Relaxed structures from a DFT study of cyclo[C(CH2CH3)(Si)CHCHCHCH] adsorbed on Ni/Si-terminated NiSi(111)

They can include metastable forms and reference structures, such as a clean host or a free molecule. Learned potentials proposed many of the starting structures, and made any amorphous part.

A slab (C7H9Ni42Si49), relaxed in rev-vdW-DF2 with the first 51 atoms held:
107
Lattice="12.2077 0 0 -3.6401 9.4845 0 0 0 27.5" pbc="T T F"
Si 10.925 0.632 6
Si 5.643 3.794 6
Si 0.36 6.955 6
Ni 10.224 2.833 6.214
Ni 4.942 5.995 6.214
Ni -0.341 9.156 6.214
Si 5.426 0.475 6.349
Si 0.144 3.637 6.349
Si 7.069 6.798 6.349
Si 1.746 1.488 6.425
Si 8.671 4.65 6.425
Si 3.389 7.811 6.425
Ni 3.874 2.291 6.56
Ni -1.409 5.453 6.56
Ni 5.516 8.614 6.56
Si 8.455 1.331 6.774
Si 3.172 4.492 6.774
Si -2.11 7.654 6.774
Ni 6.365 2.25 7.511
Ni 1.083 5.412 7.511
Ni 8.008 8.573 7.511
Ni -0.119 1.743 7.78
Ni 6.806 4.905 7.78
Ni 1.523 8.066 7.78
Si 9.998 2.662 8.517
Si 4.716 5.824 8.517
Si -0.567 8.985 8.517
Ni 2.372 1.702 8.731
Ni 9.297 4.863 8.731
Ni 4.015 8.025 8.731
Si 6.102 0.357 8.942
Si 4.499 2.505 8.866
Si 0.82 3.518 8.942
Si -0.783 5.667 8.866
Si 7.745 6.68 8.942
Si 6.142 8.828 8.866
Ni 8.229 1.16 9.077
Ni 2.947 4.321 9.077
Ni -2.336 7.483 9.077
Si 0.603 0.2 9.291
Si 7.528 3.361 9.291
Si 2.246 6.522 9.291
Ni 10.721 1.119 10.028
Ni 5.438 4.28 10.028
Ni 0.156 7.441 10.028
Ni 4.236 0.612 10.296
Ni -1.046 3.773 10.296
Ni 5.879 6.934 10.296
Si 2.147 1.531 11.033
Si 9.072 4.692 11.033
Si 3.789 7.854 11.033
Ni 6.735 0.573 11.206
Ni 8.387 6.891 11.154
Ni 1.443 3.731 11.279
Si 8.854 1.353 11.401
Si 3.587 4.501 11.429
Si -0.112 5.539 11.438
Si -1.706 7.692 11.424
Si 5.193 2.369 11.497
Si 6.812 8.703 11.456
Ni 0.39 0.013 11.584
Ni 7.319 3.21 11.624
Ni 2.036 6.338 11.573
Si -0.316 2.228 11.778
Si 6.615 5.414 11.81
Si 1.332 8.563 11.773
Ni 9.778 3.122 12.491
Ni 4.511 6.306 12.526
Ni -0.867 9.42 12.7
Ni -1.981 5.766 12.82
Ni 4.927 8.956 12.833
Ni 3.317 2.591 12.87
Si 8.164 6.863 13.413
Si 6.557 0.288 13.594
Ni 0.517 5.581 13.627
Si 1.261 3.336 13.667
Ni 7.328 8.951 13.691
Ni 5.735 2.534 13.751
Si 2.624 6.311 13.942
Ni 1.227 8.145 13.937
Si 9.465 1.273 14.039
Ni -0.586 1.933 13.959
Si 4.291 4.413 14.034
Ni 6.524 5.069 14.039
Si 0.898 0.229 14.118
Si 7.885 3.124 14.06
Si -0.904 7.382 14.056
Si 4.237 0.875 14.276
Si -1.139 4.109 14.277
Si 5.806 7.276 14.255
Si 8.995 5.198 14.9
C -1.69 7.574 15.813
C -2.367 8.968 15.922
H 1.907 0.231 16.431
C 9.494 6.517 16.361
H -0.798 7.543 16.465
C 8.559 8.686 16.62
C 8.352 7.367 16.816
H 7.854 9.473 16.897
H -1.183 5.186 17.115
H 8.869 3.884 17.329
H 7.455 6.949 17.278
C -2.097 5.673 17.501
C 9.18 4.619 18.092
H -1.774 6.373 18.293
H 8.268 5.067 18.514
H 9.682 4.062 18.895

A slab (C7H9Ni42Si49), relaxed in rev-vdW-DF2 with the first 51 atoms held:
107
Lattice="12.2077 0 0 -3.6401 9.4845 0 0 0 27.5" pbc="T T F"
Si 10.925 0.632 6
Si 5.643 3.794 6
Si 0.36 6.955 6
Ni 10.224 2.833 6.214
Ni 4.942 5.995 6.214
Ni -0.341 9.156 6.214
Si 5.426 0.475 6.349
Si 0.144 3.637 6.349
Si 7.069 6.798 6.349
Si 1.746 1.488 6.425
Si 8.671 4.65 6.425
Si 3.389 7.811 6.425
Ni 3.874 2.291 6.56
Ni -1.409 5.453 6.56
Ni 5.516 8.614 6.56
Si 8.455 1.331 6.774
Si 3.172 4.492 6.774
Si -2.11 7.654 6.774
Ni 6.365 2.25 7.511
Ni 1.083 5.412 7.511
Ni 8.008 8.573 7.511
Ni -0.119 1.743 7.78
Ni 6.806 4.905 7.78
Ni 1.523 8.066 7.78
Si 9.998 2.662 8.517
Si 4.716 5.824 8.517
Si -0.567 8.985 8.517
Ni 2.372 1.702 8.731
Ni 9.297 4.863 8.731
Ni 4.015 8.025 8.731
Si 6.102 0.357 8.942
Si 4.499 2.505 8.866
Si 0.82 3.518 8.942
Si -0.783 5.667 8.866
Si 7.745 6.68 8.942
Si 6.142 8.828 8.866
Ni 8.229 1.16 9.077
Ni 2.947 4.321 9.077
Ni -2.336 7.483 9.077
Si 0.603 0.2 9.291
Si 7.528 3.361 9.291
Si 2.246 6.522 9.291
Ni 10.721 1.119 10.028
Ni 5.438 4.28 10.028
Ni 0.156 7.441 10.028
Ni 4.236 0.612 10.296
Ni -1.046 3.773 10.296
Ni 5.879 6.934 10.296
Si 2.147 1.531 11.033
Si 9.072 4.692 11.033
Si 3.789 7.854 11.033
Ni 6.737 0.571 11.221
Ni 8.378 6.889 11.153
Ni 1.431 3.73 11.28
Si 8.874 1.401 11.438
Si 3.583 4.503 11.419
Si -0.117 5.547 11.419
Si -1.709 7.664 11.429
Si 5.189 2.371 11.488
Si 6.799 8.71 11.484
Ni 0.372 0.004 11.557
Ni 7.326 3.201 11.642
Ni 2.039 6.338 11.558
Si -0.333 2.217 11.778
Si 6.613 5.406 11.789
Si 1.32 8.556 11.786
Ni 4.513 6.311 12.524
Ni 9.761 3.195 12.671
Ni -0.856 9.406 12.662
Ni 3.303 2.588 12.85
Ni 4.92 8.945 12.845
Ni -1.969 5.754 12.86
Si 8.163 6.904 13.407
Si 6.512 0.235 13.595
Si 1.29 3.352 13.647
Ni 0.548 5.627 13.567
Ni 5.665 2.502 13.749
Ni 7.315 8.933 13.777
Si 0.889 0.177 13.899
Si 2.635 6.388 13.919
Si 9.466 1.237 14.047
Ni -0.557 1.896 13.958
Si 4.231 4.412 14.027
Ni 6.436 5.069 13.996
Ni 1.137 8.144 13.961
Si 7.784 2.976 14.09
Si -0.99 7.33 14.241
Si 4.182 0.862 14.28
Si 5.773 7.266 14.299
Si -0.917 4.116 14.378
Si 8.78 5.037 14.617
C -1.658 6.897 16.077
C 9.744 5.551 16.201
C -1.313 4.498 16.264
H -2.227 7.756 16.466
H 10.612 3.562 16.767
C -0.391 6.58 16.812
C -0.181 5.25 16.887
H 7.326 4.123 17.012
H 0.308 7.348 17.146
H 0.713 4.771 17.289
H 8.18 6.446 17.379
C 8.878 5.595 17.478
C 8.083 4.327 17.785
H 8.73 3.441 17.866
H 9.544 5.831 18.327
H 7.552 4.433 18.742

A slab (C7H9Ni42Si49), relaxed in rev-vdW-DF2 with the first 51 atoms held:
107
Lattice="12.2077 0 0 -3.6401 9.4845 0 0 0 27.5" pbc="T T F"
Si 10.925 0.632 6
Si 5.643 3.794 6
Si 0.36 6.955 6
Ni 10.224 2.833 6.214
Ni 4.942 5.995 6.214
Ni -0.341 9.156 6.214
Si 5.426 0.475 6.349
Si 0.144 3.637 6.349
Si 7.069 6.798 6.349
Si 1.746 1.488 6.425
Si 8.671 4.65 6.425
Si 3.389 7.811 6.425
Ni 3.874 2.291 6.56
Ni -1.409 5.453 6.56
Ni 5.516 8.614 6.56
Si 8.455 1.331 6.774
Si 3.172 4.492 6.774
Si -2.11 7.654 6.774
Ni 6.365 2.25 7.511
Ni 1.083 5.412 7.511
Ni 8.008 8.573 7.511
Ni -0.119 1.743 7.78
Ni 6.806 4.905 7.78
Ni 1.523 8.066 7.78
Si 9.998 2.662 8.517
Si 4.716 5.824 8.517
Si -0.567 8.985 8.517
Ni 2.372 1.702 8.731
Ni 9.297 4.863 8.731
Ni 4.015 8.025 8.731
Si 6.102 0.357 8.942
Si 4.499 2.505 8.866
Si 0.82 3.518 8.942
Si -0.783 5.667 8.866
Si 7.745 6.68 8.942
Si 6.142 8.828 8.866
Ni 8.229 1.16 9.077
Ni 2.947 4.321 9.077
Ni -2.336 7.483 9.077
Si 0.603 0.2 9.291
Si 7.528 3.361 9.291
Si 2.246 6.522 9.291
Ni 10.721 1.119 10.028
Ni 5.438 4.28 10.028
Ni 0.156 7.441 10.028
Ni 4.236 0.612 10.296
Ni -1.046 3.773 10.296
Ni 5.879 6.934 10.296
Si 2.147 1.531 11.033
Si 9.072 4.692 11.033
Si 3.789 7.854 11.033
Ni 6.735 0.566 11.157
Ni 1.454 3.733 11.221
Ni 8.356 6.891 11.277
Si 8.856 1.339 11.43
Si 3.59 4.564 11.434
Si -1.7 7.661 11.418
Si 6.807 8.709 11.419
Si 5.157 2.389 11.482
Si -0.091 5.532 11.49
Ni 0.395 0.015 11.556
Ni 7.297 3.165 11.559
Ni 2.045 6.367 11.649
Si -0.322 2.233 11.786
Si 6.594 5.379 11.775
Si 1.33 8.569 11.79
Ni -0.773 9.47 12.516
Ni 9.711 3.084 12.656
Ni 4.478 6.353 12.667
Ni 3.275 2.625 12.839
Ni -1.976 5.748 12.849
Ni 4.955 8.916 12.867
Si 6.524 0.579 13.415
Si 1.23 3.397 13.595
Si 8.218 6.512 13.644
Ni 7.474 8.787 13.564
Ni 5.669 2.607 13.775
Ni 0.388 5.663 13.751
Si 0.993 0.063 13.918
Si 7.816 3.318 13.905
Ni -0.506 1.82 13.961
Si 4.185 4.4 14.041
Ni 6.374 5.047 13.952
Si -1.052 7.571 14.028
Ni 1.154 8.225 13.996
Si 2.506 6.143 14.115
Si 4.121 0.942 14.275
Si 9.577 1.005 14.255
Si -1.099 4.023 14.277
Si 6.006 7.269 14.358
Si 3.501 8.208 14.641
C 8.94 0.56 16.104
C 5.631 7.64 16.244
C 4.488 8.704 16.218
H 8.398 1.428 16.505
H 5.433 0.057 16.847
C 10.218 0.221 16.811
H 5.334 6.709 16.751
C 6.779 8.373 16.859
H 10.927 0.979 17.147
H 7.676 7.88 17.236
C 3.666 8.64 17.523
C 6.185 0.184 17.642
H 6.559 1.217 17.58
H 3.238 7.625 17.601
H 4.369 8.748 18.368
H 5.668 0.079 18.607

A slab (C7H9Ni42Si49), relaxed in rev-vdW-DF2 with the first 51 atoms held:
107
Lattice="12.2077 0 0 -3.6401 9.4845 0 0 0 27.5" pbc="T T F"
Si 10.925 0.632 6
Si 5.643 3.794 6
Si 0.36 6.955 6
Ni 10.224 2.833 6.214
Ni 4.942 5.995 6.214
Ni -0.341 9.156 6.214
Si 5.426 0.475 6.349
Si 0.144 3.637 6.349
Si 7.069 6.798 6.349
Si 1.746 1.488 6.425
Si 8.671 4.65 6.425
Si 3.389 7.811 6.425
Ni 3.874 2.291 6.56
Ni -1.409 5.453 6.56
Ni 5.516 8.614 6.56
Si 8.455 1.331 6.774
Si 3.172 4.492 6.774
Si -2.11 7.654 6.774
Ni 6.365 2.25 7.511
Ni 1.083 5.412 7.511
Ni 8.008 8.573 7.511
Ni -0.119 1.743 7.78
Ni 6.806 4.905 7.78
Ni 1.523 8.066 7.78
Si 9.998 2.662 8.517
Si 4.716 5.824 8.517
Si -0.567 8.985 8.517
Ni 2.372 1.702 8.731
Ni 9.297 4.863 8.731
Ni 4.015 8.025 8.731
Si 6.102 0.357 8.942
Si 4.499 2.505 8.866
Si 0.82 3.518 8.942
Si -0.783 5.667 8.866
Si 7.745 6.68 8.942
Si 6.142 8.828 8.866
Ni 8.229 1.16 9.077
Ni 2.947 4.321 9.077
Ni -2.336 7.483 9.077
Si 0.603 0.2 9.291
Si 7.528 3.361 9.291
Si 2.246 6.522 9.291
Ni 10.721 1.119 10.028
Ni 5.438 4.28 10.028
Ni 0.156 7.441 10.028
Ni 4.236 0.612 10.296
Ni -1.046 3.773 10.296
Ni 5.879 6.934 10.296
Si 2.147 1.531 11.033
Si 9.072 4.692 11.033
Si 3.789 7.854 11.033
Ni 6.735 0.573 11.207
Ni 8.387 6.891 11.153
Ni 1.443 3.731 11.279
Si 8.854 1.354 11.401
Si 3.587 4.5 11.429
Si -0.112 5.539 11.438
Si -1.706 7.691 11.424
Si 5.194 2.369 11.498
Si 6.813 8.703 11.455
Ni 0.39 0.013 11.584
Ni 7.319 3.21 11.624
Ni 2.036 6.338 11.573
Si -0.316 2.228 11.777
Si 6.615 5.414 11.811
Si 1.332 8.563 11.773
Ni 9.777 3.123 12.492
Ni 4.51 6.306 12.525
Ni -0.866 9.42 12.7
Ni -1.982 5.765 12.819
Ni 4.928 8.955 12.832
Ni 3.317 2.59 12.871
Si 8.165 6.861 13.412
Si 6.556 0.286 13.594
Ni 0.516 5.581 13.628
Si 1.261 3.336 13.667
Ni 7.33 8.95 13.691
Ni 5.735 2.533 13.752
Si 2.624 6.311 13.941
Ni 1.225 8.144 13.937
Si 9.466 1.271 14.037
Ni -0.585 1.932 13.957
Si 4.293 4.413 14.034
Ni 6.527 5.066 14.04
Si 0.901 0.23 14.118
Si 7.885 3.119 14.068
Si -0.908 7.383 14.055
Si 4.237 0.874 14.277
Si -1.138 4.107 14.274
Si 5.807 7.274 14.252
Si 9 5.198 14.901
C -1.691 7.574 15.814
C -2.37 8.968 15.925
H 1.898 0.232 16.442
C 9.494 6.519 16.361
H -0.791 7.546 16.453
C 8.548 8.684 16.608
C 8.345 7.364 16.802
H 7.838 9.469 16.876
H -1.259 5.101 17.121
H 7.451 6.936 17.263
C -2.139 5.646 17.508
H 9.325 4.872 17.769
H -1 7.194 18.562
C -1.759 6.425 18.768
H -2.631 6.93 19.207
H -1.343 5.743 19.524

A slab (C7H9Ni42Si49), relaxed in rev-vdW-DF2 with the first 51 atoms held:
107
Lattice="12.2077 0 0 -3.6401 9.4845 0 0 0 27.5" pbc="T T F"
Si 10.925 0.632 6
Si 5.643 3.794 6
Si 0.36 6.955 6
Ni 10.224 2.833 6.214
Ni 4.942 5.995 6.214
Ni -0.341 9.156 6.214
Si 5.426 0.475 6.349
Si 0.144 3.637 6.349
Si 7.069 6.798 6.349
Si 1.746 1.488 6.425
Si 8.671 4.65 6.425
Si 3.389 7.811 6.425
Ni 3.874 2.291 6.56
Ni -1.409 5.453 6.56
Ni 5.516 8.614 6.56
Si 8.455 1.331 6.774
Si 3.172 4.492 6.774
Si -2.11 7.654 6.774
Ni 6.365 2.25 7.511
Ni 1.083 5.412 7.511
Ni 8.008 8.573 7.511
Ni -0.119 1.743 7.78
Ni 6.806 4.905 7.78
Ni 1.523 8.066 7.78
Si 9.998 2.662 8.517
Si 4.716 5.824 8.517
Si -0.567 8.985 8.517
Ni 2.372 1.702 8.731
Ni 9.297 4.863 8.731
Ni 4.015 8.025 8.731
Si 6.102 0.357 8.942
Si 4.499 2.505 8.866
Si 0.82 3.518 8.942
Si -0.783 5.667 8.866
Si 7.745 6.68 8.942
Si 6.142 8.828 8.866
Ni 8.229 1.16 9.077
Ni 2.947 4.321 9.077
Ni -2.336 7.483 9.077
Si 0.603 0.2 9.291
Si 7.528 3.361 9.291
Si 2.246 6.522 9.291
Ni 10.721 1.119 10.028
Ni 5.438 4.28 10.028
Ni 0.156 7.441 10.028
Ni 4.236 0.612 10.296
Ni -1.046 3.773 10.296
Ni 5.879 6.934 10.296
Si 2.147 1.531 11.033
Si 9.072 4.692 11.033
Si 3.789 7.854 11.033
Ni 6.721 0.564 11.234
Ni 8.36 6.878 11.221
Ni 1.441 3.727 11.25
Si 8.849 1.343 11.395
Si 3.579 4.522 11.414
Si -1.707 7.67 11.425
Si 6.811 8.71 11.437
Si 5.171 2.372 11.461
Si -0.128 5.53 11.505
Ni 0.381 0.01 11.566
Ni 7.311 3.184 11.601
Ni 2.02 6.332 11.595
Si -0.294 2.227 11.791
Si 6.589 5.379 11.815
Si 1.323 8.548 11.796
Ni 9.817 3.111 12.47
Ni -0.782 9.474 12.523
Ni 4.48 6.308 12.606
Ni 4.934 8.95 12.816
Ni 3.299 2.602 12.858
Ni -2.016 5.782 12.897
Si 8.119 6.75 13.512
Si 6.553 0.229 13.627
Si 1.252 3.441 13.648
Ni 5.723 2.464 13.685
Ni 0.42 5.651 13.731
Ni 7.373 8.902 13.667
Si 0.96 0.067 13.926
Si 9.521 1.231 14.007
Ni -0.501 1.888 13.991
Si 7.876 3.005 13.952
Si 4.239 4.376 13.966
Si 2.56 6.342 13.966
Si -1.038 7.608 14.035
Ni 1.159 8.167 13.992
Ni 6.432 5.007 14.082
Si 4.187 0.878 14.251
Si -1.175 4.074 14.336
Si 5.769 7.333 14.258
Si 8.802 4.934 14.957
C 6.42 5.524 16.118
C 5.886 6.958 16.172
H 5.792 4.764 16.595
C 7.87 5.55 16.62
H 4.903 7.087 16.657
C 7.012 7.751 16.734
H 8.704 2.723 16.852
C 8.111 6.99 16.925
H 6.961 8.83 16.893
H 6.973 2.901 17.215
H 9.077 7.361 17.274
C 7.986 3.128 17.583
C 8.193 4.624 17.81
H 9.237 4.811 18.116
H 8.13 2.577 18.524
H 7.558 4.961 18.65
